Relaxed surfaces of AlVO4 (C2/m)

Miller indices refer to the conventional cell with roughly a = 11.8 Å, b = 3.6 Å, c = 6.3 Å, beta = 107.5°. A slab's termination, or an adsorbate's site, needn't be the most stable one. Unless it was free, the lattice is the bulk crystal's, which may come from another functional.

A (100) slab (4 Al, 16 O and 4 V atoms), relaxed in r2SCAN+rVV10:
24
Lattice="3.5975 0 0 0 6.3382 0 0 0 26.7954" pbc="T T F"
O 0 2.157 7.404
V 0 1.772 8.917
O 0 0.061 9.045
O 1.799 2.145 9.408
Al 0 5.122 10.254
O 1.799 4.99 10.52
O 0 3.263 10.598
Al 1.799 3.058 11.013
O 1.799 1.388 11.927
O 0 5.793 11.979
V 1.799 6.14 12.343
O 1.799 3.812 12.765
O 1.799 6.098 14.03
V 1.799 3.77 14.453
O 0 4.117 14.816
O 1.799 2.184 14.868
Al 1.799 0.514 15.783
O 0 0.309 16.197
O 1.799 4.92 16.276
Al 0 4.788 16.541
O 1.799 1.427 17.387
O 0 3.51 17.751
V 0 1.8 17.878
O 0 1.415 19.391

A (100) slab (6 Al, 24 O and 6 V atoms), relaxed in r2SCAN+rVV10 with the first 14 atoms held:
36
Lattice="3.5975 0 0 0 6.3382 0 0 0 32.335" pbc="T T F"
O 1.799 3.808 12.82
O 1.799 6.102 13.976
V 1.799 3.814 14.516
O 0 4.187 14.87
O 1.799 2.233 14.953
Al 1.799 0.506 15.673
O 0 0.407 16.035
O 1.799 4.951 16.3
Al 0 4.852 16.662
O 0 3.125 17.382
O 1.799 1.171 17.465
V 0 1.543 17.819
O 0 5.594 18.359
O 0 1.55 19.515
O 0 2.19 7.43
V 0 1.783 8.938
O 0 0.068 9.042
O 1.799 2.157 9.429
Al 0 5.115 10.235
O 1.799 4.984 10.516
O 0 3.266 10.618
Al 1.799 3.069 11.048
O 1.799 1.393 11.915
O 0 5.8 11.947
V 1.799 6.139 12.296
V 0 5.557 20.039
O 0 3.965 20.42
O 1.799 5.896 20.388
Al 0 2.289 21.287
O 1.799 2.091 21.717
O 0 0.374 21.819
Al 1.799 0.242 22.1
O 0 3.201 22.906
O 1.799 5.29 23.293
V 1.799 3.574 23.397
O 1.799 3.168 24.904
